Relaxed structures from a DFT study of an N vacancy near the interface of Si3N4 on Si(111)

They can include metastable forms and reference structures, such as a clean host or a free molecule. Learned potentials proposed many of the starting structures, and made any amorphous part.

A periodic cell (H50N165Si344, charge -1), relaxed in HSE06:
559
Lattice="11.5491 13.3358 0 -11.5491 13.3358 0 -0.9832 0.6514 26.3475" pbc="T T T"
Si -4.061 6.494 0.42
Si -0.362 6.675 0.412
Si -4.129 19.853 0.436
Si 1.617 16.738 0.505
Si -0.403 20.035 0.466
Si 3.48 6.91 0.564
Si 3.628 20.269 0.569
Si 1.784 23.534 0.648
Si 1.609 3.341 0.651
Si -5.823 10.2 0.711
Si 5.66 10.201 0.689
Si 1.729 10.362 0.696
Si -0.32 13.68 0.748
Si 11.238 13.654 0.717
Si -6.28 16.934 0.697
Si 5.306 16.951 0.713
Si -8.023 13.519 0.783
Si 3.521 13.561 0.793
Si -2.205 10.235 0.92
Si -2.237 23.574 0.922
Si -2.193 3.397 0.996
Si -2.206 16.742 1
Si 7.507 13.521 1.118
Si -4.045 13.534 1.156
Si 1.651 19.038 1.186
Si 1.604 5.651 1.292
Si -0.204 9.011 1.256
Si -0.232 22.347 1.252
Si -4.042 8.841 1.385
Si 7.459 8.86 1.377
Si -7.852 9.117 1.439
Si 3.622 9.129 1.372
Si -9.957 12.41 1.495
Si 5.482 12.405 1.537
Si -6.147 19.123 1.46
Si 5.482 19.119 1.505
Si -2.185 5.675 1.569
Si -6.055 12.398 1.552
Si 1.588 12.508 1.596
Si -8.03 15.703 1.637
Si -4.288 15.829 1.605
Si 3.503 15.756 1.579
Si 7.278 15.812 1.597
Si -2.232 19.022 1.586
Si -0.227 15.778 1.728
Si -0.256 2.387 1.779
Si -2.099 12.427 1.796
Si 9.447 12.425 1.787
Si 1.647 5.695 3.731
Si -0.217 9.032 3.718
Si 1.673 19.041 3.666
Si -0.224 22.362 3.709
Si -4.084 8.989 3.789
Si 7.441 8.99 3.78
Si -7.905 9.068 3.803
Si 3.612 9.076 3.76
Si -6.061 19.109 3.843
Si -2.178 5.733 3.915
Si -9.911 12.404 3.866
Si -6.05 12.414 3.893
Si 1.642 12.45 3.937
Si 5.494 12.422 3.88
Si 3.565 15.746 3.924
Si -4.163 15.774 3.943
Si 7.395 15.764 3.938
Si -2.202 19.065 3.924
Si 5.529 19.102 3.873
Si -7.97 15.723 3.961
Si -0.243 15.739 4.036
Si -0.259 2.372 4.073
Si -2.115 12.405 4.079
Si 9.427 12.396 4.071
Si 1.694 7.923 4.548
Si 1.698 21.257 4.528
Si 3.571 4.63 4.644
Si -2.137 7.963 4.625
Si 5.503 7.976 4.646
Si -7.968 11.282 4.614
Si -4.113 11.254 4.603
Si 3.581 11.283 4.609
Si 7.426 11.254 4.594
Si 3.58 17.98 4.627
Si -2.153 21.301 4.612
Si -0.245 4.625 4.686
Si -6.015 7.971 4.668
Si -0.209 11.229 4.696
Si -6.043 14.624 4.734
Si 5.494 14.636 4.708
Si -2.216 14.656 4.748
Si -4.148 17.988 4.693
Si -0.233 17.987 4.653
Si 7.434 17.977 4.697
Si -0.212 24.555 4.683
Si -9.872 14.596 4.763
Si 1.677 14.642 4.784
Si 9.32 14.634 4.773
Si 1.693 7.923 6.939
Si 1.691 21.258 6.924
Si -4.104 4.625 7.046
Si -0.265 4.61 7.042
Si -2.167 7.949 6.989
Si -6.032 7.967 7.022
Si 5.502 7.965 7.008
Si -7.956 11.284 6.958
Si -4.133 11.285 6.977
Si -0.235 11.28 7.034
Si 3.593 11.28 6.954
Si 7.409 11.282 6.97
Si -7.96 17.946 7.028
Si -4.119 17.967 7.042
Si -0.26 17.96 7.018
Si 3.589 17.953 7.016
Si -2.177 21.287 6.976
Si -0.237 24.612 7.023
Si -9.871 14.609 7.103
Si -6.029 14.627 7.078
Si -2.213 14.63 7.097
Si 1.677 14.634 7.118
Si 5.511 14.631 7.058
Si 9.327 14.616 7.114
Si -2.195 10.182 7.72
Si 1.692 10.155 7.726
Si -2.2 23.517 7.711
Si 1.69 23.489 7.719
Si -4.112 6.849 7.787
Si -0.233 6.833 7.766
Si 3.603 6.819 7.807
Si -6.048 10.195 7.801
Si 5.498 10.189 7.798
Si -11.813 13.515 7.849
Si -7.936 13.476 7.811
Si -0.263 13.526 7.848
Si 3.61 13.478 7.799
Si -4.122 20.19 7.781
Si -0.239 20.177 7.755
Si 3.604 20.161 7.795
Si -2.197 3.499 7.876
Si 1.656 3.515 7.857
Si -4.135 13.493 7.879
Si 7.398 13.488 7.875
Si -2.197 16.85 7.856
Si -6.018 16.856 7.868
Si 1.654 16.872 7.859
Si 5.531 16.858 7.853
Si -2.203 10.181 10.04
Si 1.686 10.183 10.047
Si -2.207 23.514 10.034
Si 1.686 23.521 10.043
Si -4.141 6.831 10.136
Si -0.236 6.819 10.111
Si -7.92 13.469 10.144
Si 3.626 13.465 10.132
Si -4.143 20.169 10.134
Si -0.24 20.161 10.103
Si -2.21 3.474 10.249
Si 1.643 3.519 10.233
Si 3.621 6.787 10.176
Si -6.056 10.194 10.166
Si 5.491 10.187 10.162
Si -11.808 13.549 10.217
Si -0.259 13.556 10.218
Si -2.211 16.821 10.236
Si 5.562 16.85 10.24
Si 1.639 16.867 10.231
Si 3.617 20.13 10.163
Si -4.149 13.485 10.27
Si 7.391 13.48 10.265
Si -5.984 16.85 10.254
Si -0.256 9.079 10.715
Si -0.256 22.419 10.715
Si -7.993 9.031 10.838
Si 3.556 9.025 10.842
Si -4.108 9.066 10.84
Si -7.939 15.701 10.85
Si 3.604 15.7 10.828
Si -4.11 22.401 10.844
Si -2.2 5.739 10.865
Si -9.857 12.399 10.886
Si -2.176 12.368 10.89
Si 1.691 12.398 10.882
Si 9.368 12.365 10.882
Si -2.2 19.081 10.868
Si 1.679 5.754 11.018
Si 1.676 19.102 11.009
Si -0.28 2.438 11.124
Si -6.076 12.366 11.123
Si 5.465 12.359 11.116
Si -0.285 15.786 11.118
Si -6.002 19.062 11.114
Si 5.537 19.064 11.097
Si -4.104 15.688 11.169
Si 7.436 15.683 11.163
Si -0.293 9.076 13.001
Si -0.288 22.419 13.002
Si -7.945 15.699 13.15
Si 3.587 15.689 13.125
Si -2.212 5.799 13.182
Si 3.466 9.037 13.155
Si -4.164 9.08 13.157
Si -2.175 12.343 13.21
Si 9.375 12.34 13.201
Si 1.665 12.445 13.218
Si -9.88 12.457 13.224
Si -2.203 19.142 13.19
Si -4.166 22.412 13.164
Si 3.467 22.387 13.152
Si 1.76 5.798 13.408
Si 1.761 19.148 13.395
Si 5.567 19.072 13.538
Si -0.302 2.563 13.56
Si -6.152 12.327 13.561
Si 5.388 12.312 13.551
Si -4.083 15.641 13.646
Si 7.453 15.636 13.634
Si -0.31 15.908 13.554
Si -5.955 19.067 13.562
Si -2.197 8.04 13.872
Si -0.208 11.248 13.887
Si -2.191 21.383 13.876
Si -0.2 24.591 13.89
Si -6.127 8.092 14.001
Si 5.422 8.082 14.013
Si -4.105 11.247 14.018
Si 7.442 11.247 14.009
Si -9.877 14.708 14.048
Si 1.652 14.7 14.025
Si 1.514 8.057 14.071
Si -7.909 17.825 14.113
Si 3.619 17.814 14.086
Si 1.521 21.404 14.075
Si -0.274 5.022 14.199
Si -8.161 11.123 14.182
Si 3.383 11.108 14.182
Si -0.262 18.373 14.203
Si -3.95 4.659 14.312
Si -2.022 14.398 14.3
Si 9.523 14.395 14.288
Si 5.295 14.544 14.331
Si -3.909 17.984 14.347
Si -6.228 14.559 14.356
H 7.624 11.042 15.478
H -3.915 11.053 15.486
N -1.884 8.214 15.588
N -6.169 8.692 15.624
N 5.354 8.656 15.645
N 0.139 11.214 15.622
N -1.87 21.555 15.591
N 0.157 24.557 15.625
N 1.93 14.787 15.733
N -8.011 17.236 15.721
N 3.486 17.212 15.687
N -0.584 5.861 15.803
N 1.02 8.42 15.787
N -8.543 10.449 15.819
N 2.993 10.431 15.817
N 9.829 13.543 15.831
N -9.574 14.796 15.753
H -4.42 15.447 15.813
H 7.017 15.493 15.759
N -0.544 19.205 15.817
N 1.034 21.768 15.794
N -1.712 13.58 15.858
N -3.535 4.844 16.008
H -2.198 9.101 15.966
N -3.432 18.115 16.035
H -2.182 22.443 15.968
N -6.752 14.588 16.084
N 4.747 14.559 16.055
H -5.421 8.336 16.213
H 6.09 8.287 16.241
Si -0.439 7.602 16.304
Si 1.317 10.094 16.315
Si -8.191 15.595 16.332
Si 3.318 15.574 16.307
Si -0.424 20.95 16.312
Si 1.332 23.441 16.324
H -10.005 14.134 16.4
H 1.515 14.106 16.373
H -0.419 3.162 16.608
Si -1.9 5.007 16.598
Si -7.242 9.57 16.638
N -1.41 3.352 16.693
Si 4.281 9.541 16.652
Si -0.594 12.388 16.657
H -0.267 16.514 16.683
Si -1.815 18.333 16.651
Si -0.586 25.721 16.661
N -4.352 15.551 16.823
N 7.093 15.603 16.767
N -1.237 16.723 16.88
Si 8.728 13.288 17.15
N 7.001 12.983 17.226
Si -2.785 13.37 17.209
Si 7.027 17.3 17.224
N -4.502 13.004 17.284
Si -4.408 17.249 17.269
Si -7.491 17.734 17.315
Si 3.97 17.734 17.276
Si -5.59 14.481 17.396
Si 5.917 14.481 17.359
H -3.343 7.888 17.541
H 3.534 12.381 17.534
N -5.878 17.923 17.506
N 5.569 17.99 17.484
H 3.233 20.965 17.531
H -3.356 21.208 17.524
H 3.236 7.595 17.557
H -8.023 12.404 17.579
N -1.894 25.199 17.635
H 2.065 5.5 17.739
N 5.203 10.541 17.694
N -6.321 10.565 17.689
N -1.885 11.908 17.665
N -10.915 13.045 17.744
N 0.647 13.049 17.713
H 1.939 18.766 17.714
N 3.641 8.486 17.828
N 3.675 21.838 17.804
N -8.262 16.218 17.915
N 3.239 16.203 17.891
N -0.698 8.131 18.034
N 0.993 10.396 18.011
Si 6.592 11.485 18.031
N -0.701 21.492 18.041
N 0.997 23.735 18.023
Si -2.038 2.674 18.141
N 3.009 5.55 18.102
N -1.997 5.784 18.134
Si -4.928 11.496 18.054
N 2.889 18.86 18.052
H -11.237 13.893 18.205
H 0.302 13.873 18.197
N -1.965 19.148 18.161
Si -1.872 16.038 18.307
Si -2.262 7.412 18.397
N 9.278 14.341 18.363
Si -2.269 20.774 18.393
N 7.833 10.335 18.508
N -3.689 10.353 18.536
N -8.323 12.144 18.512
N 3.228 12.152 18.472
N -2.137 14.364 18.451
N -3.341 16.938 18.649
N 8.09 16.942 18.585
Si -9.989 11.934 18.719
Si 1.567 11.937 18.683
H 0.021 3.515 18.946
H -1.632 5.28 18.933
H -1.498 18.707 18.944
Si 0.092 9.325 19.024
N -6.392 14.759 19.032
N 5.122 14.764 19.005
Si 0.098 22.67 19.042
Si -2.296 11.208 19.14
Si -2.317 24.515 19.116
N -0.691 2.846 19.202
Si -7.088 11.149 19.191
Si 4.441 11.154 19.183
H 0.164 16.855 19.184
Si -7.091 8.375 19.311
Si 4.409 8.383 19.347
N -5.4 8.098 19.378
N -5.445 21.433 19.384
N -5.654 12.058 19.494
N 5.881 12.057 19.477
H 7.267 14.334 19.492
Si -7.753 15.889 19.476
Si 3.757 15.883 19.452
N -0.567 16.213 19.457
H -4.191 14.408 19.559
Si -4.175 9.23 19.678
Si -4.227 22.576 19.666
Si 3.129 5.584 19.82
Si 3.076 18.91 19.759
Si 8.644 13.958 19.895
H 1.617 15.122 19.948
H -9.902 15.245 19.935
N -3.052 7.747 19.991
N -1.187 10.149 19.982
Si -2.836 13.99 19.962
N -3.079 21.116 19.981
N -1.204 23.478 19.994
Si -3.812 4.126 20.142
Si -5.952 13.571 20.192
Si 5.627 13.591 20.158
Si -3.727 17.503 20.183
N 3.718 20.455 20.151
N -4.959 5.391 20.289
N 3.698 7.161 20.262
N 1.172 8.991 20.347
N -7.401 9.805 20.279
N 4.103 9.825 20.286
N -2.93 12.313 20.334
N 8.579 12.291 20.275
N -7.436 17.493 20.289
N 4.054 17.49 20.275
N -4.91 18.737 20.297
N 1.555 11.982 20.413
N 1.195 22.333 20.359
Si -4.698 6.986 20.468
N -10.02 11.954 20.45
N -9.063 15.295 20.506
N 2.444 15.306 20.509
Si -4.713 20.339 20.472
N 1.579 6.06 20.592
N 1.539 19.448 20.559
Si -1.186 3.087 20.805
H -2.437 7.831 20.81
Si 2.222 21.028 20.842
H -2.481 21.234 20.804
N -2.324 4.404 20.895
Si 2.147 7.664 20.916
N -2.234 17.851 20.943
Si -1.152 16.482 21.028
N 9.166 15.097 21.079
N -4.308 9.908 21.214
N 7.183 9.924 21.2
N -2.35 15.138 21.173
N 6.727 16.517 21.202
N -4.737 16.565 21.238
Si -6.004 17.736 21.244
Si 5.499 17.731 21.229
Si 1.399 10.504 21.33
N -7.15 12.936 21.294
N 4.396 13.01 21.257
Si 1.382 23.816 21.379
N 0.217 3.709 21.54
Si -8.767 12.516 21.632
Si 2.799 12.542 21.606
N 6.643 13.941 21.567
N -4.96 13.988 21.581
Si -3.754 11.505 21.732
Si 7.717 11.542 21.689
Si 0.615 5.323 21.769
Si -1.272 10.09 21.761
N 0.359 17.249 21.808
Si -1.335 23.443 21.772
Si 0.681 18.912 21.925
Si -3.914 15.287 21.985
Si 7.65 15.289 21.953
N -4.975 7.33 22.139
Si -7.746 9.65 22.052
Si 3.726 9.641 22.059
N -4.997 20.677 22.142
Si -9.443 15.323 22.224
Si 2.098 15.306 22.227
N -0.847 6.171 22.268
N -8.789 10.929 22.346
N 2.758 10.973 22.332
N 2.748 21.602 22.387
Si -2.059 4.965 22.462
N 2.544 8.324 22.457
Si -4.9 8.949 22.541
N 0.185 10.553 22.475
Si -2.096 18.371 22.532
N -0.823 19.543 22.536
Si -4.96 22.3 22.529
N 0.148 23.783 22.509
N -2.38 11.102 22.607
Si -6.017 13.117 22.592
Si 5.513 13.147 22.567
N -2.445 24.499 22.575
N -1.765 8.657 22.71
N -1.931 22.036 22.745
N -9.128 13.676 22.776
N 2.463 13.688 22.787
N -6.316 18.314 22.878
N 5.225 18.318 22.875
N -4.956 11.873 23.009
N 6.501 11.856 22.985
N -6.416 9.543 23.072
N 5.055 9.504 23.062
H 2.614 18.828 23.142
N 0.627 15.257 23.211
N -8.11 15.975 23.224
N 1.383 5.012 23.269
N -3.432 5.462 23.28
N -10.817 15.398 23.283
N 3.358 16.048 23.266
N -3.463 18.85 23.328
N 1.695 19.232 23.306
Si -5.013 6.083 23.377
N -1.578 16.943 23.411
Si -5.067 19.44 23.389
N -1.44 3.742 23.521
Si -0.831 7.378 23.494
Si 0.119 16.86 23.507
Si 0.306 3.7 23.575
N 7.891 15.297 23.647
N -3.719 15.244 23.682
Si -1.059 20.822 23.652
Si -2.519 9.821 23.774
Si 1.98 20.894 23.782
Si -2.658 23.257 23.767
Si 1.484 8.272 23.896
H 1.643 5.652 24.002
N -6.547 13.87 24.041
N 5.019 13.95 23.999
Si -8.219 14.396 24.029
Si 3.348 14.435 24.035
Si -7.155 17.191 23.986
Si 4.437 17.198 24.012
N -4.169 9.489 24.055
Si -5.511 10.626 24.077
Si 5.921 10.629 24.054
N 0.43 21.56 24.133
N -4.273 22.86 24.058
Si 0.386 10.288 24.182
Si 0.177 23.294 24.169
Si 6.434 14.904 24.539
Si -2.306 2.722 24.581
Si -5.183 14.878 24.572
Si -2.408 16.008 24.6
H 3.43 7.49 24.749
Si -3.063 5.689 24.941
N -1.236 10.067 24.878
H -9.588 11.287 24.936
Si 0.615 15.053 24.918
N -5.931 16.341 24.884
N 5.658 16.345 24.882
N -1.397 23.503 24.892
N -1.688 6.843 25.045
Si -10.903 15.103 24.959
Si -3.175 19.046 25.008
H 3.906 21.331 24.968
N -4.699 6.452 25.131
N 2.493 7.536 25.139
H 1.638 12.095 25.118
N -1.853 20.222 25.135
H -6.522 12.226 25.202
H 4.999 12.26 25.214
N 0.655 16.831 25.177
H -5.234 17.011 25.2
H 6.341 17.028 25.209
N -4.798 19.79 25.151
N 2.97 21 25.177
H 3.16 5.406 25.336
N 0.894 11.444 25.335
H 3.388 18.899 25.326
N 1.11 24.187 25.261
H -1.438 24.428 25.301
N -1.165 1.465 25.352
N 0.658 3.448 25.375
H -1.389 10.915 25.411
N -6.387 11.23 25.39
N 5.066 11.254 25.365
N -9.328 14.314 25.405
N 2.201 14.338 25.398
N -1.172 14.821 25.372
N -7.695 18.009 25.386
N 3.913 18.037 25.4
N -2.964 4.047 25.612
H -3.86 13.356 25.614
H 7.74 13.36 25.593
N -2.986 17.382 25.603
H -3.328 11.248 25.817
H 8.14 11.272 25.832
N 7.107 14.107 25.842
N -4.445 14.137 25.879
